Relaxed surfaces of SrNb2Se4 (Pbcm)

Miller indices refer to the conventional cell with roughly a = 6.0 Å, b = 16.1 Å, c = 7.0 Å. A slab's termination, or an adsorbate's site, needn't be the most stable one. Unless it was free, the lattice is the bulk crystal's, which may come from another functional.

A (010) slab (8 Nb, 16 Se and 4 Sr atoms), relaxed in r2SCAN+rVV10:
28
Lattice="6.1092 0 0 0 7.0345 0 0 0 30.8324" pbc="T T F"
Sr 5.076 1.759 8.066
Se 2.953 1.759 9.896
Se 0.019 3.586 9.915
Se 3.04 5.276 9.859
Se 0.019 6.966 9.915
Nb 0.987 1.759 11.547
Nb 4.041 3.539 11.52
Nb 4.041 7.013 11.52
Nb 1.046 5.276 11.551
Se 3.079 1.759 13.165
Se 6.085 3.519 13.192
Se 3.008 5.276 13.194
Se 6.085 7.033 13.192
Sr 1.138 1.759 15.425
Sr 4.971 5.276 15.408
Se 0.024 0.001 17.64
Se 3.102 1.759 17.638
Se 0.024 3.516 17.64
Se 3.03 5.276 17.667
Nb 2.068 0.022 19.312
Nb 5.064 1.759 19.282
Nb 2.068 3.496 19.312
Nb 5.122 5.276 19.285
Se 6.091 0.069 20.917
Se 6.091 3.448 20.917
Se 3.156 5.276 20.936
Se 3.069 1.759 20.973
Sr 1.033 5.276 22.766

A (010) slab (8 Nb, 16 Se and 4 Sr atoms), relaxed in r2SCAN+rVV10 with the first 10 atoms held:
28
Lattice="6.1092 0 0 0 7.0345 0 0 0 28.6992" pbc="T T F"
Sr 1.139 5.276 13.208
Sr 4.97 1.759 13.258
Se 3.117 5.276 15.441
Se 0.018 0.007 15.458
Se 3.016 1.759 15.464
Se 0.018 3.51 15.458
Nb 4.074 0 17.103
Nb 1.053 1.759 17.123
Nb 4.074 3.517 17.103
Nb 1.053 5.276 17.084
Se 3.072 5.276 7.745
Se 0.01 0.009 7.774
Se 3.044 1.759 7.761
Se 0.01 3.508 7.774
Nb 5.057 1.759 9.385
Nb 2.065 3.539 9.385
Nb 5.09 5.276 9.371
Nb 2.065 7.012 9.385
Se 0.003 0.006 11.037
Se 3.001 1.759 11.044
Se 0.003 3.511 11.037
Se 3.13 5.276 11.051
Se 3.009 5.276 18.746
Se 3.122 1.759 18.767
Se 0.018 3.523 18.759
Se 0.018 7.028 18.759
Sr 4.932 5.276 20.898
Sr 1.195 1.759 20.968
